Relaxed structures from a DFT study of an O vacancy in amorphous In-Ga-Zn oxide (In:Ga:Zn = 2:1:1)

They can include metastable forms and reference structures, such as a clean host or a free molecule. Learned potentials proposed many of the starting structures, and made any amorphous part.

A periodic cell (Ga18In36O98Zn18, charge +2), relaxed in HSE06:
170
Lattice="13.1901 0 0 0 13.1901 0 0 0 13.1901" pbc="T T T"
O 13.054 12.839 0.008
O 2.091 1.327 0.051
In 7.106 1.932 0.137
O 5.174 7.047 0.193
O 11.146 1.785 0.348
O 2.996 4.25 0.366
O 1.229 10.261 0.385
Ga 9.292 4.819 0.55
In 9.539 9.518 0.56
O 11.119 4.921 0.694
In 5.722 11.409 0.739
Zn 4.84 4.168 0.821
O 4.92 2.101 0.952
O 11.594 9.021 1.037
Ga 2.044 2.874 1.101
O 0.248 3.333 1.145
O 4.178 10.08 1.094
O 8.674 3.15 1.227
Zn 6.885 7.054 1.174
O 2.307 6.887 1.448
In 3.956 8.122 1.646
In 0.59 11.845 1.71
Zn 12.486 1.705 1.78
O 8.361 8.409 1.839
Zn 9.879 1.77 1.917
O 8.216 5.702 1.904
O 7.217 1.036 2.111
O 7.299 11.255 2.131
O 4.553 12.767 2.101
Ga 5.398 1.154 2.454
In 11.95 4.636 2.571
O 5.818 7.907 2.676
O 9.839 13.168 2.691
O 2.565 2.446 2.797
In 7.479 3.885 2.826
O 5.539 4.611 2.764
O 0.012 0.37 2.92
Ga 11.929 9.149 2.897
Zn 7.003 9.502 2.922
O 12.262 10.948 2.893
Ga 8.069 12.754 2.906
O 11.21 2.752 3.035
O 2.031 11.345 3.036
In 9.071 6.996 3.398
In 1.692 6.73 3.467
O 3.043 8.335 3.543
Ga 3.617 12.067 3.51
O 0.498 5.011 3.615
O 13.101 7.953 3.633
O 10.763 5.893 3.726
Zn 1.463 1.334 3.98
O 5.305 2.02 4.014
In 3.852 3.569 3.962
O 10.416 8.616 3.954
In 11.474 12.62 3.97
In 5.309 6.437 4.064
O 3.426 5.573 4.256
O 4.716 10.816 4.324
O 8.3 2.923 4.389
O 7.584 12.918 4.693
O 2.79 0.02 4.785
Zn 10.248 2.736 4.779
O 7.393 6.589 4.804
O 7.414 9.803 4.769
Zn 1.315 11.633 4.828
Ga 3.708 9.328 4.906
In 11.87 7.129 5.147
Zn 9.346 9.742 5.151
O 10.364 11.324 5.343
O 10.735 0.9 5.416
In 6.775 1.874 5.479
O 0.635 2.2 5.468
In 0.307 4.196 5.545
O 4.756 7.874 5.593
O 2.321 10.218 5.737
In 6.229 11.483 5.674
O 12.94 12.288 5.658
O 3.253 2.922 5.854
O 11.493 3.716 5.961
O 5.975 3.832 6.248
O 0.335 6.175 6.185
In 6.894 8.397 6.239
In 9.207 12.913 6.24
Zn 12.456 1.184 6.347
O 5.433 0.187 6.494
Zn 7.352 5.257 6.453
In 3.439 0.9 6.634
O 10.517 6.479 6.585
O 12.15 8.759 6.772
In 11.912 10.867 6.816
O 8.847 9.025 6.963
O 5.513 9.915 7.013
O 7.976 1.269 7.073
Ga 4.333 3.752 7.095
O 8.805 4.191 7.077
Ga 10.551 4.749 7.131
O 7.7 11.724 7.247
O 6.443 6.782 7.519
In 4.235 7.223 7.524
Zn 0.539 7.627 7.462
In 2.15 10.582 7.695
Zn 10.292 7.93 7.759
O 2.361 8.259 7.818
O 3.696 5.267 7.947
O 10.405 11.967 7.987
O 2.504 12.733 7.976
O 12.703 1.173 8.244
O 4.152 2.301 8.224
In 6.603 13.182 8.338
O 0.166 10.947 8.413
In 8.254 2.784 8.53
In 8.779 10.45 8.569
O 11.246 4.441 8.839
Zn 0.653 12.999 8.836
O 9.949 1.697 9.083
In 5.281 10.02 9.066
Zn 7.271 7.248 9.197
O 10.589 9.333 9.308
O 9.185 6.995 9.358
Ga 10.04 13.109 9.397
O 6.701 1.69 9.507
In 11.883 2.549 9.508
O 4.551 8.045 9.478
O 7.245 9.317 9.522
O 3.085 10.401 9.514
O 5.343 12.021 9.486
O 0.4 7.886 9.626
Zn 12.532 9.696 9.686
O 8.015 4.39 9.767
Zn 3.723 5.097 9.841
Ga 5.009 2.31 9.858
O 8.499 12.168 9.9
In 2.466 8.385 10.014
In 3.366 12.477 10.122
In 9.879 5.133 10.352
O 5.09 4.023 10.507
Ga 10.076 8.078 10.589
O 1.345 12.869 10.622
O 3.999 1.18 10.853
O 11.027 0.144 10.958
O 11.219 6.715 11.025
Ga 13.002 6.739 11.014
O 6.438 7.027 11.041
O 3.154 6.395 11.111
O 13.129 2.217 11.252
O 10.685 3.298 11.274
In 6.849 4.922 11.353
Zn 7.278 8.908 11.463
O 0.447 5.126 11.646
Ga 4.688 7.449 11.609
O 12.232 10.032 11.598
O 3.422 8.87 11.863
In 7.923 12.227 11.903
Ga 0.825 0.778 11.97
Ga 10.276 1.606 11.954
O 9.099 8.606 11.986
O 8.567 1.06 12.159
O 8.756 5.458 12.161
In 11.525 11.844 12.283
O 3.603 11.914 12.265
O 0.645 7.658 12.38
O 6.879 10.48 12.45
In 12.345 3.707 12.572
In 4.066 0.694 12.842
O 6.184 13.182 12.827
In 1.981 5.941 12.87
Ga 2.964 10.336 12.904
Ga 13.049 9.143 13.018
O 9.658 11.426 12.995
O 6.483 3.911 13.077

A periodic cell (Ga18In36O98Zn18, charge +2), relaxed in r2SCAN:
170
Lattice="13.1901 0 0 0 13.1901 0 0 0 13.1901" pbc="T T T"
O 2.075 1.342 0.128
In 7.041 1.912 0.099
O 10.996 1.879 0.343
O 2.923 4.244 0.341
O 6.026 5.416 0.256
O 1.151 10.284 0.332
Ga 9.321 4.821 0.528
In 9.297 9.73 0.47
O 11.133 4.943 0.657
In 5.763 11.448 0.725
Zn 6.853 7.071 0.862
O 5.001 2.255 1.005
Zn 4.741 4.269 0.987
O 11.483 9.132 0.955
O 4.11 10.229 1.057
Ga 1.986 2.92 1.162
O 8.421 3.236 1.155
O 0.175 3.301 1.161
O 2.446 6.839 1.419
In 3.819 8.319 1.617
In 0.556 11.877 1.64
Zn 12.347 1.663 1.694
O 8.371 5.774 1.819
O 8.304 8.468 1.79
Zn 9.684 1.857 1.905
O 4.509 12.881 1.988
O 7.19 0.976 2.085
O 7.259 11.217 2.207
O 5.707 7.839 2.422
Ga 5.402 1.241 2.49
In 11.937 4.623 2.555
O 9.803 0.025 2.658
Ga 11.899 9.188 2.785
O 13.16 0.409 2.867
O 2.559 2.509 2.857
Zn 6.921 9.411 2.883
O 12.288 10.976 2.897
O 2.012 11.288 2.938
Ga 8.054 12.733 2.895
O 11.088 2.766 2.989
In 7.495 4.235 2.974
O 5.418 4.506 2.969
In 9.138 7.07 3.247
Ga 3.587 12.07 3.354
O 0.525 4.971 3.549
In 1.677 6.719 3.471
O 13.09 7.972 3.495
O 3.014 8.352 3.555
O 10.79 5.917 3.722
Zn 1.382 1.347 3.892
O 10.425 8.663 3.916
In 11.447 12.652 3.918
In 5.21 6.464 3.963
O 5.153 1.865 4.149
In 3.807 3.534 4.184
O 4.709 10.848 4.209
O 8.264 2.924 4.348
O 3.336 5.565 4.382
O 7.383 6.159 4.428
O 2.719 13.188 4.628
O 7.352 9.696 4.748
Zn 1.252 11.581 4.708
O 7.559 12.915 4.679
Zn 10.205 2.742 4.759
Ga 3.715 9.383 4.883
In 11.877 7.223 5.091
Zn 9.297 9.745 5.099
O 10.342 11.319 5.274
O 10.75 0.924 5.387
In 6.772 1.825 5.455
O 0.755 2.233 5.477
In 0.337 4.243 5.515
O 4.829 7.952 5.505
In 6.196 11.487 5.605
O 12.95 12.324 5.6
O 2.338 10.29 5.697
O 11.533 3.689 5.915
O 0.393 6.258 6.066
O 3.447 2.82 6.218
Zn 7.401 5.189 6.175
In 9.221 12.891 6.202
Zn 12.48 1.247 6.288
In 6.869 8.524 6.429
O 5.394 0.144 6.528
In 3.379 0.744 6.451
O 6.122 3.682 6.489
O 10.578 6.503 6.566
O 12.203 8.796 6.692
In 11.915 10.887 6.747
O 8.866 9.046 6.935
O 8.012 1.221 7.021
O 8.849 4.261 7.021
O 5.385 9.972 7.025
Ga 10.611 4.76 7.078
O 7.689 11.641 7.166
O 6.462 6.699 7.319
Ga 4.496 3.835 7.362
Zn 0.539 7.65 7.418
In 4.217 7.33 7.453
In 2.132 10.6 7.677
O 3.659 5.433 7.801
Zn 10.197 7.867 7.776
O 2.334 8.345 7.803
O 10.407 11.977 7.949
O 2.475 12.781 7.953
O 12.678 1.171 8.191
In 6.661 13.098 8.322
In 8.178 2.836 8.402
O 0.135 10.971 8.386
In 8.791 10.46 8.589
O 11.3 4.481 8.787
Zn 0.588 12.989 8.825
O 9.935 1.801 8.975
Zn 7.245 6.281 9.038
In 5.253 10.118 9.112
O 4.409 3.4 9.165
Ga 10.04 0.024 9.288
O 6.681 1.671 9.324
O 9.067 6.94 9.317
O 10.535 9.264 9.269
In 11.907 2.572 9.472
O 4.52 8.172 9.467
O 3.031 10.462 9.534
O 0.339 7.87 9.571
O 7.205 9.49 9.581
Zn 12.477 9.656 9.592
O 5.324 12.109 9.554
O 7.9 4.448 9.704
Zn 3.923 5.146 9.771
O 8.464 12.295 9.782
In 2.38 8.422 10.029
In 3.312 12.528 10.134
Ga 5.265 2.245 10.292
In 9.866 5.089 10.278
O 5.73 6.039 10.337
Ga 9.94 8.035 10.568
O 1.265 12.883 10.616
O 11.037 0.226 10.852
O 3.908 1.205 10.893
O 3.132 6.383 11.029
O 11.145 6.705 10.972
Ga 12.931 6.739 10.979
O 13.143 2.253 11.242
O 10.696 3.316 11.207
Ga 4.761 7.423 11.258
Zn 7.176 9.066 11.46
O 12.254 10.049 11.486
In 6.838 4.846 11.618
O 0.423 5.137 11.582
O 6.008 2.981 11.802
In 7.97 12.341 11.823
Ga 10.26 1.633 11.9
O 3.247 8.817 11.912
Ga 0.857 0.839 11.972
O 9.01 8.605 11.961
O 8.539 1.143 12.061
O 8.774 5.39 12.106
In 11.605 11.884 12.134
O 3.531 11.969 12.239
O 0.541 7.634 12.393
In 12.345 3.742 12.543
O 5.94 8.022 12.5
O 7.206 10.608 12.651
O 6.127 0.002 12.763
In 1.985 5.971 12.786
Ga 2.886 10.379 12.81
In 4.053 0.743 12.918
O 9.74 11.59 12.896
Ga 12.955 9.159 12.969
O 13.004 12.96 13.186

A periodic cell (Ga18In36O98Zn18, charge +2), relaxed in HSE06:
170
Lattice="13.1901 0 0 0 13.1901 0 0 0 13.1901" pbc="T T T"
O 2.102 1.384 0.085
In 7.037 1.86 0.051
O 11.062 1.822 0.327
O 1.158 10.272 0.346
O 2.94 4.293 0.364
O 6.174 5.328 0.359
In 9.348 9.643 0.475
Ga 9.327 4.839 0.555
O 11.14 4.932 0.659
In 5.758 11.443 0.729
Zn 6.803 7.093 0.878
O 5.008 2.248 0.979
Zn 4.754 4.275 0.979
O 11.486 9.112 0.963
O 4.112 10.217 1.017
Ga 2.011 2.939 1.15
O 8.457 3.179 1.059
O 0.206 3.321 1.143
O 2.426 6.881 1.43
In 0.549 11.871 1.645
Zn 12.385 1.733 1.743
In 3.752 8.378 1.707
Zn 9.742 1.806 1.833
O 8.289 8.4 1.777
O 8.437 5.649 1.984
O 4.502 12.87 1.996
O 7.183 1.016 2.09
O 7.226 11.249 2.216
O 5.658 7.854 2.428
Ga 5.381 1.231 2.468
In 11.895 4.687 2.567
O 9.791 0.017 2.662
O 2.581 2.527 2.847
In 7.475 3.992 2.8
Ga 11.885 9.186 2.796
O 13.157 0.411 2.865
Zn 6.945 9.419 2.861
O 12.269 10.979 2.878
O 2.008 11.316 2.938
Ga 8.036 12.755 2.904
O 11.064 2.812 2.955
O 5.492 4.521 3.018
In 9.098 7.056 3.339
Ga 3.587 12.072 3.373
O 0.494 4.986 3.527
In 1.657 6.719 3.477
O 13.072 7.973 3.493
O 2.935 8.392 3.603
O 10.797 5.96 3.777
Zn 1.395 1.365 3.889
O 10.397 8.678 3.908
In 11.443 12.646 3.915
In 5.228 6.465 3.961
O 5.175 1.883 4.119
In 3.828 3.532 4.194
O 4.691 10.85 4.239
O 3.354 5.555 4.306
O 8.242 2.959 4.365
O 2.726 0.014 4.631
Zn 10.2 2.742 4.732
O 7.359 6.597 4.69
O 7.363 9.751 4.713
Zn 1.256 11.588 4.715
O 7.56 12.926 4.688
Ga 3.702 9.387 4.926
In 11.884 7.269 5.116
Zn 9.299 9.771 5.11
O 10.343 11.341 5.287
O 10.746 0.928 5.367
O 0.71 2.278 5.434
In 6.761 1.841 5.459
In 0.28 4.266 5.485
O 4.767 7.915 5.5
In 6.225 11.455 5.611
O 12.939 12.329 5.589
O 2.345 10.325 5.728
O 11.492 3.712 5.91
O 0.409 6.264 6.031
O 3.44 2.792 6.21
Zn 7.348 5.213 6.2
In 6.888 8.369 6.229
In 9.221 12.915 6.201
Zn 12.479 1.257 6.277
In 3.407 0.723 6.449
O 6.044 3.73 6.392
O 5.412 0.146 6.51
O 10.649 6.52 6.627
O 12.286 8.85 6.629
In 11.915 10.906 6.747
O 8.811 9.028 6.917
O 8.021 1.261 7.007
O 5.464 9.9 6.97
O 8.809 4.3 7.053
Ga 10.583 4.769 7.086
O 7.702 11.68 7.174
Ga 4.459 3.843 7.346
O 6.409 6.7 7.382
Zn 0.568 7.669 7.381
In 4.237 7.32 7.468
In 2.098 10.617 7.69
O 3.631 5.434 7.804
Zn 10.054 7.818 7.806
O 2.355 8.35 7.796
O 10.395 11.974 7.944
O 2.479 12.788 7.935
O 12.686 1.203 8.18
In 6.659 13.117 8.306
In 8.228 2.832 8.43
O 0.118 10.987 8.393
In 8.752 10.446 8.564
O 11.247 4.443 8.797
Zn 0.609 13.028 8.812
O 9.935 1.764 9.022
In 5.283 10.095 9.031
O 4.414 3.397 9.147
Zn 7.212 6.258 9.072
O 6.697 1.683 9.297
O 10.505 9.253 9.254
Ga 10.035 13.172 9.312
O 9.032 6.924 9.352
In 11.897 2.564 9.476
O 4.529 8.168 9.464
O 3.053 10.462 9.497
O 5.309 12.087 9.462
O 0.357 7.883 9.585
O 7.201 9.527 9.621
Zn 12.454 9.65 9.59
O 7.919 4.429 9.744
Zn 3.9 5.136 9.771
O 8.473 12.26 9.811
In 2.391 8.439 9.994
In 3.338 12.517 10.113
Ga 5.288 2.261 10.271
In 9.868 5.084 10.311
O 5.708 5.999 10.382
Ga 9.938 8.031 10.565
O 1.315 12.93 10.586
O 11.04 0.186 10.867
O 3.97 1.18 10.87
O 11.156 6.705 10.929
O 3.117 6.382 11.038
Ga 12.943 6.743 10.98
O 13.129 2.245 11.234
O 10.695 3.307 11.234
Ga 4.733 7.424 11.242
Zn 7.171 9.059 11.484
O 12.257 10.048 11.495
In 6.861 4.851 11.648
O 0.426 5.144 11.601
O 6.046 2.98 11.781
Ga 10.283 1.613 11.899
O 3.222 8.827 11.871
In 8.015 12.275 11.85
Ga 0.867 0.841 11.96
O 9.012 8.581 11.962
O 8.581 1.066 12.109
O 8.786 5.415 12.138
In 11.608 11.87 12.161
O 3.516 11.969 12.22
O 0.509 7.615 12.424
In 12.361 3.735 12.543
O 5.933 7.966 12.477
O 7.2 10.59 12.683
In 1.978 6.003 12.801
Ga 2.879 10.376 12.786
O 6.124 13.165 12.762
In 4.055 0.73 12.887
O 9.763 11.513 12.921
Ga 12.961 9.159 12.975
O 13.058 12.91 13.153

A periodic cell (Ga18In36O98Zn18), relaxed in r2SCAN:
170
Lattice="13.1901 0 0 0 13.1901 0 0 0 13.1901" pbc="T T T"
O 1.896 1.289 0.127
O 6.473 4.082 0.131
O 12.875 12.837 0.054
In 7.038 2.079 0.204
O 4.378 6.474 0.224
O 11.02 1.802 0.347
O 1.294 10.315 0.332
O 2.825 4.239 0.387
Ga 9.33 4.907 0.53
In 9.837 9.712 0.626
In 5.696 11.575 0.597
O 11.142 4.977 0.689
Zn 4.699 4.489 0.801
Zn 7.193 7.388 0.941
O 4.708 2.297 1.016
O 11.822 8.811 1.084
O 4.226 10.127 1.107
Ga 1.939 2.886 1.162
O 8.696 3.244 1.232
O 0.129 3.29 1.184
O 2.008 7.105 1.438
In 3.91 8.116 1.547
Zn 12.407 1.596 1.678
In 0.567 11.828 1.67
O 8.267 5.869 1.822
O 8.567 8.611 1.893
Zn 9.825 1.846 1.963
O 4.456 12.845 2.013
O 7.093 1.119 2.119
O 7.17 11.355 2.111
Ga 5.243 1.263 2.419
O 5.879 7.91 2.464
O 9.779 0.007 2.634
In 11.98 4.6 2.571
In 7.444 4.09 2.732
O 5.469 4.672 2.834
Zn 6.972 9.554 2.805
O 13.145 0.351 2.91
O 2.455 2.488 2.87
Ga 12.047 9.097 2.924
O 12.229 10.926 2.868
Ga 7.992 12.825 2.857
O 1.992 11.289 3.019
O 11.218 2.718 3.056
In 9.123 7.073 3.383
Ga 3.584 12.059 3.421
In 1.688 6.739 3.462
O 3.163 8.288 3.517
O 0.51 4.982 3.67
O 10.784 5.881 3.732
O 0.004 7.995 3.818
In 11.422 12.614 3.938
Zn 1.36 1.321 3.962
In 3.795 3.625 3.998
In 5.292 6.54 3.96
O 10.522 8.61 4.018
O 5.153 1.987 4.059
O 4.717 10.824 4.213
O 8.311 3.021 4.26
O 3.391 5.631 4.306
O 2.719 0.008 4.708
O 7.423 6.624 4.746
O 7.429 9.801 4.682
O 7.585 13.004 4.665
Zn 10.232 2.779 4.761
Zn 1.29 11.635 4.81
Ga 3.73 9.357 4.86
Zn 9.353 9.743 5.094
In 11.858 7.104 5.208
In 6.804 1.97 5.316
O 10.33 11.344 5.312
O 10.692 0.925 5.412
O 0.639 2.125 5.543
In 6.251 11.464 5.542
In 0.331 4.149 5.595
O 4.818 7.929 5.553
O 12.911 12.281 5.646
O 2.346 10.242 5.698
O 3.194 2.985 5.938
O 11.482 3.702 5.963
O 5.997 3.88 6.114
In 6.928 8.406 6.217
O 5.289 0.07 6.316
O 0.267 6.109 6.3
In 9.192 12.93 6.263
Zn 12.415 1.119 6.368
Zn 7.382 5.295 6.422
In 3.342 0.898 6.549
O 10.419 6.477 6.614
O 12.118 8.722 6.792
In 11.896 10.821 6.8
O 8.866 9.066 6.935
O 7.838 1.32 7.022
O 5.559 9.99 6.976
Ga 4.434 3.733 7.093
O 8.783 4.142 7.07
Ga 10.526 4.734 7.126
O 7.675 11.761 7.202
O 6.516 6.788 7.487
In 4.25 7.202 7.455
Zn 0.505 7.583 7.535
In 2.143 10.503 7.685
Zn 10.253 7.928 7.806
O 2.347 8.246 7.772
O 3.917 5.227 8.014
O 10.442 11.957 7.955
O 2.487 12.726 7.972
In 6.385 0.048 8.071
O 4.497 2.147 8.091
O 12.684 1.121 8.266
O 0.162 10.92 8.405
In 8.271 2.693 8.537
In 8.752 10.457 8.565
O 11.238 4.442 8.827
Zn 0.614 12.92 8.849
O 9.98 1.618 9.035
In 5.307 10.061 9.045
Zn 7.101 7.271 9.319
O 4.608 8.133 9.281
O 10.564 9.313 9.298
Ga 10.125 13.037 9.434
In 11.875 2.545 9.515
O 9.062 7.012 9.452
O 0.365 7.895 9.543
O 3.112 10.415 9.512
O 7.245 9.33 9.61
O 5.454 12.091 9.603
O 6.712 1.399 9.669
Zn 12.524 9.698 9.738
O 8.061 4.199 9.841
Ga 4.986 2.18 9.869
Zn 4.244 5.296 9.934
O 8.575 12.139 9.856
In 2.542 8.301 10.037
In 3.29 12.435 10.153
In 9.87 5.161 10.335
O 5.917 6.4 10.647
Ga 10.017 8.114 10.644
O 5.112 3.767 10.677
O 1.252 12.789 10.663
O 3.784 1.177 10.775
O 3.114 6.453 10.955
O 11.214 6.755 11.014
Ga 13.018 6.765 10.973
O 10.959 0.081 11.083
In 7.11 12.883 11.132
O 13.097 2.201 11.254
O 10.664 3.304 11.258
In 6.876 4.745 11.422
Zn 7.368 9.404 11.609
O 12.221 10.059 11.619
O 0.426 5.184 11.686
Ga 10.167 1.615 11.948
Ga 4.848 7.424 11.854
O 3.546 8.895 11.856
Ga 0.655 0.694 11.99
O 8.403 1.228 12.06
O 8.742 5.521 12.139
O 9.182 8.827 12.054
O 0.82 7.788 12.157
O 6.987 11.14 12.251
O 3.662 11.966 12.287
In 12.344 3.752 12.549
In 11.214 11.746 12.524
O 5.921 0.374 12.749
O 6.318 8.231 12.691
In 3.875 0.882 12.842
In 2.121 6.056 12.828
Ga 3.037 10.347 12.883
Ga 13.146 9.151 12.971

A periodic cell (Ga18In36O98Zn18), relaxed in HSE06:
170
Lattice="13.1901 0 0 0 13.1901 0 0 0 13.1901" pbc="T T T"
O 12.907 12.818 0.046
O 1.916 1.311 0.107
O 6.453 4.055 0.067
In 7.034 2.078 0.202
O 4.378 6.492 0.226
O 1.303 10.313 0.348
O 10.988 1.734 0.368
O 2.825 4.254 0.391
Ga 9.311 4.893 0.528
In 9.857 9.699 0.617
In 5.699 11.578 0.605
O 11.125 4.949 0.686
Zn 4.708 4.494 0.791
Zn 7.186 7.394 0.945
O 4.709 2.282 1.016
O 11.827 8.818 1.098
O 4.242 10.111 1.078
Ga 1.939 2.896 1.153
O 8.665 3.247 1.246
O 0.124 3.287 1.169
O 2.028 7.1 1.439
In 3.907 8.12 1.556
Zn 12.391 1.617 1.698
In 0.564 11.827 1.681
O 8.27 5.861 1.83
O 8.58 8.606 1.886
Zn 9.803 1.834 1.966
O 4.478 12.838 2.037
O 7.108 1.1 2.102
O 7.168 11.35 2.11
Ga 5.265 1.257 2.412
O 5.871 7.911 2.468
In 11.959 4.614 2.564
O 9.777 13.185 2.667
In 7.459 4.098 2.764
O 5.496 4.673 2.834
Zn 6.994 9.549 2.807
O 13.138 0.353 2.914
O 2.448 2.51 2.864
Ga 12.046 9.098 2.936
O 12.243 10.924 2.882
Ga 7.992 12.812 2.861
O 11.194 2.742 3.045
O 1.997 11.326 3.022
In 1.686 6.741 3.444
In 9.126 7.077 3.374
Ga 3.588 12.078 3.441
O 3.15 8.297 3.516
O 0.48 5.009 3.657
O 10.785 5.904 3.726
O 0.001 7.99 3.821
In 11.43 12.606 3.947
Zn 1.367 1.337 3.969
O 5.186 2.002 4.041
In 3.805 3.617 3.984
In 5.297 6.54 3.951
O 10.516 8.61 4.019
O 4.705 10.838 4.241
O 8.3 3.014 4.276
O 3.403 5.626 4.255
O 2.727 0.024 4.726
O 7.42 6.626 4.732
O 7.433 9.797 4.686
O 7.58 12.992 4.666
Zn 10.233 2.765 4.763
Zn 1.3 11.637 4.82
Ga 3.721 9.36 4.857
Zn 9.36 9.744 5.111
In 11.857 7.114 5.213
In 6.8 1.969 5.335
O 10.34 11.343 5.324
O 10.698 0.914 5.418
O 0.613 2.171 5.52
O 4.807 7.927 5.547
In 6.257 11.462 5.544
In 0.283 4.173 5.571
O 2.353 10.246 5.716
O 12.911 12.274 5.652
O 3.221 2.962 5.909
O 11.457 3.716 5.964
O 5.998 3.862 6.142
In 6.923 8.408 6.207
In 9.197 12.923 6.248
O 5.318 0.072 6.342
O 0.252 6.109 6.302
Zn 12.427 1.134 6.37
Zn 7.367 5.29 6.438
In 3.376 0.89 6.561
O 10.447 6.477 6.631
O 12.119 8.742 6.79
In 11.899 10.833 6.814
O 8.852 9.062 6.942
O 7.857 1.313 7.02
O 5.585 9.988 6.971
Ga 4.415 3.734 7.087
O 8.776 4.151 7.095
Ga 10.517 4.737 7.142
O 7.695 11.752 7.183
In 4.247 7.21 7.442
O 6.513 6.802 7.474
Zn 0.504 7.587 7.54
In 2.135 10.511 7.694
Zn 10.242 7.931 7.809
O 2.347 8.251 7.775
O 3.908 5.243 7.987
O 10.437 11.949 7.969
O 2.497 12.725 7.966
In 6.432 0.015 8.081
O 4.444 2.161 8.091
O 12.699 1.146 8.268
O 0.164 10.924 8.408
In 8.286 2.682 8.536
In 8.749 10.453 8.562
O 11.221 4.418 8.84
Zn 0.637 12.944 8.843
In 5.313 10.062 9.027
O 9.983 1.61 9.054
Zn 7.088 7.284 9.316
O 4.612 8.14 9.253
O 10.551 9.304 9.307
Ga 10.102 13.028 9.442
In 11.87 2.536 9.527
O 9.048 6.995 9.466
O 3.126 10.418 9.495
O 6.701 1.393 9.644
O 0.385 7.898 9.565
O 7.242 9.342 9.61
O 5.456 12.08 9.588
Zn 12.52 9.695 9.746
Ga 4.98 2.175 9.846
O 8.527 12.159 9.818
O 8.081 4.162 9.856
Zn 4.221 5.302 9.918
In 2.563 8.299 10.017
In 3.302 12.428 10.155
In 9.866 5.146 10.347
O 5.115 3.774 10.615
O 5.904 6.402 10.643
Ga 10.006 8.095 10.643
O 1.278 12.816 10.653
O 3.816 1.159 10.776
O 3.104 6.462 10.954
O 11.215 6.745 10.99
Ga 13.019 6.767 10.985
O 10.918 0.052 11.097
In 7.102 12.889 11.14
O 13.078 2.188 11.264
O 10.672 3.291 11.282
In 6.865 4.742 11.386
Zn 7.376 9.42 11.617
O 12.24 10.07 11.63
O 0.427 5.183 11.69
O 3.537 8.897 11.836
Ga 4.848 7.429 11.859
Ga 0.671 0.696 11.993
Ga 10.158 1.604 11.957
O 8.386 1.238 12.052
O 8.732 5.499 12.136
O 9.193 8.834 12.05
O 0.79 7.766 12.199
O 6.972 11.153 12.251
O 3.651 11.969 12.287
In 12.354 3.757 12.542
In 11.235 11.745 12.541
O 6.328 8.222 12.675
O 5.92 0.371 12.757
In 3.883 0.881 12.834
In 2.125 6.063 12.828
Ga 3.039 10.345 12.876
Ga 13.152 9.158 12.983
